Relaxed structures: R-3m NaErS2(10-14) on F-43m SiGe(110)

2 cells of NaErS2(10-14) on 3 of SiGe(110), with [1-210] along [1-10]; the film is strained by +4.3% and −0.1% in the plane and −0.7% along its normal. The learned potential PET-MAD placed the film on the substrate, for up to three pairs of terminations. DFT then relaxed up to 6 Å on each side of the interface, with the rest of the substrate held and the rest of the film rigid, and the same atoms of each slab alone.

The interface (14 Er, 36 Ge, 6 H, 14 Na, 28 S and 36 Si atoms), relaxed in r2SCAN+rVV10:
134
Lattice="3.9106 0 0 0 16.5915 0 0 0 56" pbc="T T F"
H 1.962 3.64 6.845
H 1.962 9.171 6.845
H 1.962 14.701 6.845
H 0.014 0.519 6.875
H 0.014 6.05 6.875
H 0.014 11.581 6.875
Si 0.007 1.399 8.082
Ge 1.963 2.748 8.098
Si 0.007 6.929 8.082
Ge 1.963 8.278 8.098
Si 0.007 12.46 8.082
Ge 1.963 13.809 8.098
Ge 0.007 0.002 10.018
Si 1.961 4.153 10.017
Ge 0.007 5.533 10.018
Si 1.961 9.684 10.017
Ge 0.007 11.063 10.018
Si 1.961 15.214 10.017
Si 0.003 1.384 11.97
Ge 1.959 2.767 11.972
Si 0.003 6.914 11.97
Ge 1.959 8.297 11.972
Si 0.003 12.445 11.97
Ge 1.959 13.828 11.972
Ge 0 0 13.926
Si 1.955 4.148 13.926
Ge 0 5.53 13.926
Si 1.955 9.678 13.926
Ge 0 11.061 13.926
Si 1.955 15.209 13.926
Si 0 1.383 15.881
Ge 1.955 2.765 15.881
Si 0 6.913 15.881
Ge 1.955 8.296 15.881
Si 0 12.444 15.881
Ge 1.955 13.826 15.881
Ge 0 0 17.837
Si 1.955 4.148 17.837
Ge 0 5.53 17.837
Si 1.955 9.678 17.837
Ge 0 11.061 17.837
Si 1.955 15.209 17.837
Si 0 1.383 19.792
Ge 1.955 2.765 19.792
Si 0 6.913 19.792
Ge 1.955 8.296 19.792
Si 0 12.444 19.792
Ge 1.955 13.826 19.792
Ge 0 0 21.747
Si 1.955 4.148 21.747
Ge 0 5.53 21.747
Si 1.955 9.678 21.747
Ge 0 11.061 21.747
Si 1.955 15.209 21.747
Si 0 1.383 23.703
Ge 1.955 2.765 23.703
Si 0 6.913 23.703
Ge 1.955 8.296 23.703
Si 0 12.444 23.703
Ge 1.955 13.826 23.703
Ge 3.91 5.5 25.628
Si 1.954 9.722 25.623
Si 1.954 4.111 25.706
Ge 3.909 11.1 25.661
Si 1.954 15.193 25.712
Ge 3.91 16.584 25.662
Si 3.909 6.906 27.543
Ge 1.954 8.269 27.549
Si 3.909 12.487 27.605
Si 3.909 1.31 27.653
Ge 1.954 2.686 27.671
Ge 1.953 13.875 27.78
Si 1.954 10.038 29.088
Si 1.953 4.253 29.497
Ge 3.908 5.691 29.534
Ge 3.908 0.185 29.743
Ge 3.909 11.24 29.696
Si 1.953 15.414 29.7
S 1.952 3.399 31.658
S 1.952 14.649 31.895
Na 3.907 1.369 32.252
Er 3.907 5.263 32.256
Na 3.907 9.059 32.314
Er 3.907 12.73 32.273
S 1.952 7.044 32.483
S 1.951 11.04 32.598
S 3.906 0.574 35.035
S 3.906 4.991 34.967
S 3.906 13.411 34.957
Er 1.951 15.219 34.988
Na 1.951 2.9 35.114
Er 1.951 6.946 35.102
S 3.906 8.815 35.208
Na 1.95 11.031 35.206
Er 3.906 0.632 37.832
Na 3.906 4.779 37.833
S 1.951 6.967 37.761
Er 3.906 8.927 37.832
Na 3.906 13.075 37.833
S 1.951 15.263 37.761
S 1.95 2.594 37.907
S 1.95 10.89 37.907
S 3.907 0.68 40.53
S 3.907 8.976 40.53
Er 1.951 2.64 40.602
Na 1.951 6.788 40.602
Er 1.951 10.936 40.602
Na 1.951 15.083 40.602
S 3.905 4.603 40.676
S 3.905 12.898 40.676
S 1.951 2.688 43.299
S 1.951 10.984 43.299
Na 3.906 0.5 43.372
Er 3.906 4.649 43.371
S 1.95 6.611 43.445
Na 3.906 8.796 43.372
Er 3.906 12.944 43.371
S 1.95 14.907 43.445
S 3.906 4.735 46.115
S 3.906 13.031 46.115
S 3.905 0.308 46.179
Na 1.95 2.537 46.199
Er 1.951 6.65 46.198
S 3.905 8.604 46.179
Na 1.95 10.833 46.199
Er 1.951 14.945 46.198
Er 3.906 0.502 48.813
Er 3.906 8.798 48.813
S 1.953 6.84 48.924
S 1.953 15.136 48.924
Na 0 4.498 48.978
Na 0 12.793 48.978
S 1.953 2.31 49.077
S 1.953 10.606 49.077

The strained slab of R-3m NaErS2(10-14) alone (14 Er, 14 Na and 28 S atoms), relaxed in r2SCAN+rVV10:
56
Lattice="3.9106 0 0 0 16.5915 0 0 0 30.24" pbc="T T F"
S 1.95 3.081 6.707
S 1.95 11.377 6.707
Na 3.906 0.869 6.785
Na 3.907 9.163 6.785
S 1.95 6.782 6.857
S 1.95 15.078 6.857
Er 3.905 4.862 6.985
Er 3.905 13.158 6.985
Na 1.95 2.79 9.55
Na 1.95 11.086 9.549
S 3.905 0.567 9.641
S 3.905 5.052 9.573
Er 1.95 6.977 9.559
S 3.905 8.863 9.641
S 3.905 13.347 9.573
Er 1.95 15.273 9.559
Er 3.905 0.666 12.348
Na 3.905 4.814 12.349
S 1.95 7.002 12.277
Er 3.905 8.962 12.348
Na 3.905 13.109 12.349
S 1.95 15.297 12.277
S 1.948 2.629 12.423
S 1.948 10.924 12.423
S 3.905 0.715 15.046
S 3.905 9.01 15.046
Er 1.949 2.675 15.118
Na 1.949 6.822 15.119
Er 1.949 10.97 15.118
Na 1.949 15.118 15.119
S 3.904 4.637 15.192
S 3.904 12.933 15.192
S 1.95 2.723 17.815
S 1.95 11.019 17.815
Na 3.905 0.535 17.888
Er 3.905 4.683 17.887
Na 3.905 8.831 17.888
Er 3.905 12.979 17.887
S 1.948 6.646 17.961
S 1.948 14.941 17.961
S 3.905 4.77 20.631
S 3.905 13.065 20.631
S 3.904 0.343 20.695
Na 1.948 2.572 20.715
Er 1.949 6.684 20.714
S 3.904 8.639 20.695
Na 1.948 10.867 20.715
Er 1.949 14.98 20.714
Er 3.905 0.537 23.329
Er 3.905 8.833 23.329
S 1.952 6.874 23.44
S 1.952 15.17 23.44
Na 3.909 4.532 23.494
Na 3.909 12.828 23.494
S 1.951 2.345 23.593
S 1.951 10.641 23.593
